Relaxed structures: Fm-3m YSb(100) on Pmmn Cu3Al(001)

7 cells of YSb(100) on 6 of Cu3Al(001), with [013] along [210]; the film is strained by +0.0% and −4.9% in the plane and +0.7% along its normal. The learned potential PET-MAD placed the film on the substrate, for up to three pairs of terminations. DFT then relaxed up to 6 Å on each side of the interface, with the rest of the substrate held and the rest of the film rigid, and the same atoms of each slab alone.

The interface (36 Al, 108 Cu, 28 Sb and 28 Y atoms), relaxed in r2SCAN+rVV10:
200
Lattice="8.3503 5.0961 0 -8.3503 10.1922 0 0 0 38.4" pbc="T T F"
Cu -2.09 3.83 7.501
Cu 2.086 3.83 7.501
Cu 6.261 3.83 7.501
Cu -2.089 6.36 7.502
Cu 2.086 6.36 7.502
Cu 6.261 6.36 7.502
Cu -6.265 8.926 7.501
Cu -2.089 8.926 7.501
Cu 2.086 8.926 7.501
Cu -6.264 11.456 7.502
Cu -2.089 11.456 7.502
Cu 2.086 11.456 7.502
Al -0.001 2.549 8.024
Al 4.174 2.549 8.024
Al -4.176 7.645 8.024
Al -0.001 7.645 8.024
Al 4.174 7.645 8.024
Al -0.001 12.741 8.024
Cu 0 5.094 8.103
Cu 4.175 5.094 8.103
Cu -4.175 10.19 8.103
Cu 0 10.19 8.103
Cu 4.175 10.19 8.103
Cu 0 15.286 8.103
Al -2.086 5.096 9.645
Al 2.09 5.096 9.645
Al 6.265 5.096 9.645
Al -6.261 10.192 9.645
Al -2.086 10.192 9.645
Al 2.089 10.192 9.645
Cu -2.087 2.547 9.659
Cu 2.088 2.547 9.659
Cu -6.263 7.643 9.659
Cu -2.088 7.643 9.659
Cu 2.088 7.643 9.659
Cu -2.087 12.739 9.659
Cu 0 1.281 10.35
Cu -4.175 6.377 10.35
Cu 0 6.377 10.35
Cu 4.175 6.377 10.35
Cu -4.175 11.474 10.35
Cu 0 11.473 10.35
Cu -0.001 3.815 10.351
Cu 4.174 3.815 10.351
Cu -4.176 8.911 10.351
Cu -0.001 8.911 10.351
Cu 4.175 8.911 10.351
Cu -0.001 14.007 10.351
Cu 2.088 1.276 11.83
Cu -2.088 3.819 11.828
Cu 2.088 3.819 11.828
Cu -2.088 6.372 11.83
Cu 2.088 6.372 11.83
Cu 6.263 6.372 11.83
Cu -6.263 8.915 11.828
Cu -2.088 8.915 11.828
Cu 2.088 8.915 11.828
Cu -2.088 11.468 11.83
Cu 2.088 11.468 11.83
Cu -2.088 14.011 11.828
Cu 0 0 12.559
Al 0 2.548 12.571
Al 4.175 2.548 12.571
Cu -4.175 5.096 12.559
Cu 0 5.096 12.559
Cu 4.175 5.096 12.559
Al -4.175 7.644 12.571
Al 0 7.644 12.571
Al 4.175 7.644 12.571
Cu -4.175 10.192 12.559
Cu 0 10.192 12.559
Al 0 12.74 12.571
Cu -2.088 2.548 14.037
Cu 2.088 2.548 14.037
Al -2.088 5.096 14.025
Al 2.088 5.096 14.025
Al 6.263 5.096 14.025
Cu -6.263 7.644 14.037
Cu -2.088 7.644 14.037
Cu 2.088 7.644 14.037
Al -6.263 10.192 14.025
Al -2.088 10.192 14.025
Al 2.088 10.192 14.025
Cu -2.088 12.74 14.037
Cu 0.001 1.267 14.803
Cu -0.007 3.82 14.776
Cu 4.198 3.829 14.778
Cu -4.182 6.363 14.8
Cu 0.012 6.364 14.784
Cu 4.17 6.368 14.809
Cu -4.172 8.919 14.815
Cu -0.014 8.923 14.779
Cu 4.185 8.927 14.795
Cu -4.197 11.458 14.777
Cu 0.009 11.468 14.772
Cu -0.002 14.024 14.806
Cu 2.106 3.81 16.185
Cu -2.089 6.38 16.239
Cu 2.091 8.909 16.224
Cu -2.105 11.475 16.182
Cu 2.077 1.269 16.283
Cu -2.086 3.819 16.27
Cu 6.27 3.829 16.292
Cu 2.102 6.378 16.316
Cu 6.269 6.381 16.269
Cu -6.27 8.908 16.285
Cu -2.103 8.906 16.315
Cu 2.091 11.473 16.273
Cu 0.03 5.087 16.947
Cu -0.026 10.2 16.94
Al 0 2.575 16.987
Cu -4.17 5.095 17
Cu 4.199 5.087 16.976
Cu 8.345 5.098 17.015
Al -4.171 7.627 17.034
Al 0 7.647 16.952
Al 4.17 7.664 17.017
Cu -4.2 10.205 16.978
Al -4.173 12.737 16.978
Al 0.002 12.71 16.978
Al 2.123 4.994 18.445
Al -2.061 5.111 18.441
Al 2.066 10.165 18.421
Al -2.119 10.285 18.438
Cu 2.095 2.565 18.471
Cu -2.079 12.721 18.472
Al 6.27 5.126 18.566
Cu -6.216 7.638 18.609
Cu -2.087 7.616 18.631
Cu 6.213 7.647 18.578
Cu 2.077 7.677 18.6
Al -6.274 10.189 18.56
Cu 4.117 6.337 19.144
Cu 0.079 6.364 19.091
Cu -0.074 8.929 19.09
Cu -4.141 8.962 19.15
Cu 0.004 1.305 19.175
Cu 4.242 3.799 19.168
Cu 0.01 3.869 19.179
Cu -4.172 6.358 19.217
Cu 4.17 8.916 19.218
Cu -0.005 11.416 19.165
Cu -4.215 11.498 19.185
Cu -0.003 13.983 19.161
Sb 1.882 6.513 21.195
Sb -1.713 8.691 21.244
Sb -0.539 2.819 21.44
Y 2.425 3.537 21.438
Y -2.277 11.655 21.439
Sb 0.707 12.4 21.405
Sb 5.417 4.367 21.471
Sb -4.088 5.058 21.543
Y 1.333 9.449 21.522
Sb -5.258 10.822 21.49
Y -1.162 5.763 21.568
Y 4.882 7.263 21.69
Y -4.7 7.94 21.722
Y -8.267 10.155 21.758
Y 1.868 6.504 24.539
Y -1.694 8.703 24.546
Y -0.501 2.88 24.622
Sb 2.461 3.601 24.596
Y 5.429 4.31 24.602
Y -4.094 5.051 24.645
Sb -1.102 5.787 24.631
Sb 1.273 9.417 24.612
Y -5.264 10.894 24.612
Sb -2.294 11.604 24.597
Y 0.667 12.321 24.613
Sb 4.851 7.237 24.693
Sb -4.684 7.966 24.708
Sb -8.268 10.149 24.723
Sb -0.512 2.87 27.683
Sb 5.452 4.327 27.683
Sb -4.091 5.054 27.683
Sb 1.873 6.511 27.683
Sb -1.705 8.695 27.683
Sb -5.284 10.879 27.683
Sb 0.68 12.335 27.683
Y 2.471 3.596 27.771
Y -1.107 5.78 27.771
Y 4.857 7.236 27.771
Y -4.686 7.964 27.771
Y 1.278 9.42 27.771
Y -8.265 10.148 27.771
Y -2.3 11.604 27.771
Y -0.514 2.869 30.683
Y 5.45 4.325 30.683
Y -4.093 5.053 30.683
Y 1.871 6.509 30.683
Y -1.707 8.693 30.683
Y -5.286 10.877 30.683
Y 0.679 12.333 30.683
Sb 2.469 3.598 30.976
Sb -1.11 5.782 30.976
Sb 4.854 7.238 30.976
Sb -4.689 7.966 30.976
Sb 1.276 9.422 30.976
Sb -8.267 10.15 30.976
Sb -2.303 11.606 30.976

The strained slab of Fm-3m YSb(100) alone (28 Sb and 28 Y atoms), relaxed in r2SCAN+rVV10:
56
Lattice="8.3503 5.0961 0 -8.3503 10.1922 0 0 0 23.04" pbc="T T F"
Sb -0.511 2.861 6.723
Sb 5.453 4.316 6.723
Sb -4.09 5.045 6.723
Sb 1.874 6.501 6.723
Sb -1.704 8.685 6.723
Sb -5.283 10.869 6.723
Sb 0.681 12.325 6.723
Y 2.471 3.588 6.982
Y -1.108 5.772 6.982
Y 4.856 7.229 6.982
Y -4.687 7.957 6.982
Y 1.278 9.413 6.982
Y -8.265 10.141 6.982
Y -2.301 11.597 6.982
Y -0.511 2.86 9.909
Y 5.453 4.316 9.909
Y -4.09 5.044 9.909
Y 1.875 6.5 9.909
Y -1.704 8.684 9.909
Y -5.283 10.868 9.909
Y 0.682 12.324 9.909
Sb 2.471 3.588 10.008
Sb -1.107 5.772 10.008
Sb 4.857 7.228 10.008
Sb -4.686 7.956 10.008
Sb 1.278 9.412 10.008
Sb -8.265 10.14 10.008
Sb -2.3 11.596 10.008
Sb -0.511 2.86 13.024
Sb 5.453 4.316 13.024
Sb -4.09 5.044 13.024
Sb 1.874 6.5 13.024
Sb -1.704 8.684 13.024
Sb -5.283 10.868 13.024
Sb 0.681 12.324 13.024
Y 2.472 3.586 13.112
Y -1.106 5.77 13.112
Y 4.858 7.226 13.112
Y -4.685 7.954 13.112
Y 1.279 9.41 13.112
Y -8.264 10.138 13.112
Y -2.299 11.594 13.112
Y -0.513 2.858 16.024
Y 5.451 4.314 16.024
Y -4.092 5.043 16.024
Y 1.873 6.498 16.024
Y -1.706 8.683 16.024
Y -5.285 10.867 16.024
Y 0.68 12.323 16.024
Sb 2.47 3.587 16.317
Sb -1.109 5.771 16.317
Sb 4.856 7.227 16.317
Sb -4.688 7.955 16.317
Sb 1.277 9.411 16.317
Sb -8.266 10.139 16.317
Sb -2.302 11.595 16.317

The interface (36 Al, 108 Cu, 28 Sb and 28 Y atoms), relaxed in r2SCAN+rVV10:
200
Lattice="8.3503 5.0961 0 -8.3503 10.1922 0 0 0 38.4" pbc="T T F"
Cu -2.086 2.545 7.509
Cu 2.089 2.546 7.509
Al -2.088 5.094 7.463
Al 2.087 5.094 7.463
Al 6.262 5.094 7.463
Cu -6.261 7.642 7.509
Cu -2.086 7.641 7.509
Cu 2.089 7.642 7.509
Al -6.263 10.19 7.463
Al -2.088 10.19 7.463
Al 2.087 10.19 7.463
Cu -2.086 12.738 7.509
Cu 0 1.275 8.109
Cu 0.001 3.814 8.109
Cu 4.176 3.814 8.109
Cu -4.175 6.371 8.109
Cu 0 6.371 8.109
Cu 4.176 6.371 8.109
Cu -4.174 8.91 8.109
Cu 0.001 8.91 8.109
Cu 4.176 8.91 8.109
Cu -4.175 11.467 8.109
Cu 0 11.467 8.109
Cu 0.001 14.006 8.109
Cu 2.086 1.273 9.655
Cu -2.087 3.821 9.655
Cu 2.088 3.821 9.655
Cu -2.089 6.369 9.655
Cu 2.086 6.369 9.655
Cu 6.262 6.369 9.655
Cu -6.262 8.917 9.655
Cu -2.087 8.917 9.655
Cu 2.088 8.917 9.655
Cu -2.089 11.465 9.655
Cu 2.086 11.465 9.655
Cu -2.087 14.013 9.655
Cu 0 5.095 10.341
Cu 4.175 5.095 10.341
Cu 8.35 5.095 10.341
Cu -4.176 10.191 10.341
Cu 0 10.191 10.341
Cu 4.175 10.191 10.341
Al -0.001 2.548 10.364
Al 4.175 2.548 10.364
Al -4.176 7.644 10.364
Al 0 7.644 10.364
Al 4.175 7.644 10.364
Al -0.001 12.74 10.364
Cu -2.087 2.547 11.845
Cu 2.088 2.546 11.845
Al -2.088 5.096 11.848
Al 2.087 5.096 11.848
Al 6.263 5.096 11.848
Cu -6.263 7.643 11.845
Cu -2.087 7.643 11.845
Cu 2.088 7.643 11.845
Al -6.263 10.192 11.848
Al -2.088 10.192 11.848
Al 2.087 10.192 11.848
Cu -2.087 12.739 11.845
Cu 0 1.27 12.58
Cu 0 3.826 12.58
Cu 4.175 3.826 12.58
Cu -4.175 6.366 12.58
Cu 0 6.366 12.58
Cu 4.175 6.366 12.58
Cu -4.175 8.922 12.58
Cu 0 8.922 12.58
Cu 4.175 8.922 12.58
Cu -4.175 11.462 12.58
Cu 0 11.462 12.58
Cu 0 14.018 12.58
Cu 2.088 1.278 14.03
Cu -2.088 3.818 14.03
Cu 2.088 3.818 14.03
Cu -2.088 6.374 14.03
Cu 2.088 6.374 14.03
Cu 6.263 6.374 14.03
Cu -6.263 8.914 14.03
Cu -2.088 8.914 14.03
Cu 2.088 8.914 14.03
Cu -2.088 11.47 14.03
Cu 2.088 11.47 14.03
Cu -2.088 14.01 14.03
Al -0.012 2.546 14.779
Al 4.184 2.562 14.79
Cu 0.017 5.109 14.755
Cu 4.172 5.091 14.783
Al -4.164 7.645 14.779
Al 4.178 7.635 14.808
Al -0.003 7.653 14.807
Cu -8.338 10.194 14.77
Cu -4.188 10.19 14.769
Cu 0.003 10.198 14.782
Cu 4.158 10.179 14.756
Al -0.009 12.727 14.791
Al -2.088 5.095 16.196
Cu 2.079 2.54 16.255
Al 2.102 5.084 16.275
Al 6.269 5.081 16.254
Cu 2.087 7.644 16.343
Cu 6.256 7.629 16.344
Cu -6.255 7.652 16.255
Cu -2.081 7.659 16.344
Al -6.263 10.192 16.317
Al -2.094 10.207 16.253
Al 2.073 10.204 16.275
Cu -2.088 12.74 16.288
Cu -0.012 3.853 16.929
Cu -4.164 6.338 16.93
Cu -0.009 1.253 16.966
Cu 4.195 3.842 17.032
Cu 0.022 6.343 16.976
Cu 4.2 6.335 17.014
Cu -4.167 8.938 16.963
Cu 4.153 8.944 16.978
Cu -0.026 8.954 17.012
Cu -0.02 11.445 17.033
Cu -4.205 11.477 16.953
Cu 0.029 14.003 16.956
Cu 2.079 3.789 18.478
Cu -2.108 3.885 18.471
Cu -2.069 6.307 18.473
Cu -2.139 11.463 18.502
Cu 2.095 11.498 18.479
Cu -2.037 14.015 18.503
Cu 2.057 1.327 18.577
Cu 2.137 6.339 18.573
Cu 6.264 6.324 18.616
Cu -6.236 8.865 18.577
Cu 2.037 8.948 18.573
Cu -2.091 8.963 18.614
Al -0.05 2.585 19.011
Al -4.128 7.609 19.011
Al -0.02 7.597 19.075
Al 4.195 7.691 19.079
Cu -8.288 10.177 19.111
Cu -4.241 10.208 19.104
Al -4.175 12.737 19.125
Al -0.002 12.74 19.126
Cu -4.201 5.135 19.165
Cu 0.024 5.057 19.163
Cu 4.181 5.09 19.259
Cu -0.006 10.194 19.259
Sb -6.262 10.184 21.156
Sb -1.497 2.141 21.43
Y -2.084 5.085 21.419
Sb -2.674 8.03 21.428
Sb 0.914 5.867 21.47
Sb 3.266 9.404 21.469
Y 1.552 2.951 21.554
Sb 4.478 3.685 21.61
Y -5.724 7.224 21.555
Sb -0.3 11.586 21.609
Y -3.237 10.939 21.661
Y -0.935 14.522 21.669
Y 3.859 6.538 21.865
Y 0.321 8.734 21.864
Y -1.472 2.185 24.64
Sb -2.086 5.086 24.622
Y -2.699 7.988 24.64
Y -6.261 10.183 24.608
Sb 1.491 2.893 24.671
Y 4.466 3.619 24.715
Y 0.873 5.796 24.674
Sb -5.663 7.28 24.671
Y 3.306 9.474 24.675
Sb -3.284 10.907 24.712
Y -0.287 11.649 24.714
Sb -0.887 14.554 24.715
Sb 3.878 6.546 24.805
Sb 0.301 8.723 24.804
Sb -1.491 2.175 27.75
Y 1.493 2.9 27.838
Sb 4.474 3.631 27.75
Y -2.086 5.084 27.838
Sb 0.895 5.815 27.75
Y 3.879 6.54 27.838
Y -5.664 7.268 27.838
Sb -2.683 7.999 27.75
Y 0.3 8.724 27.838
Sb 3.281 9.455 27.75
Sb -6.262 10.183 27.75
Y -3.278 10.909 27.838
Sb -0.298 11.639 27.75
Y -0.893 14.549 27.838
Y -1.492 2.173 30.751
Y 4.472 3.629 30.751
Y 0.893 5.813 30.751
Y -2.685 7.997 30.751
Y 3.279 9.453 30.751
Y -6.264 10.181 30.751
Y -0.3 11.637 30.751
Sb 1.49 2.902 31.044
Sb -2.088 5.086 31.044
Sb 3.876 6.542 31.044
Sb -5.667 7.27 31.044
Sb 0.298 8.726 31.044
Sb -3.281 10.91 31.044
Sb -0.895 14.55 31.044
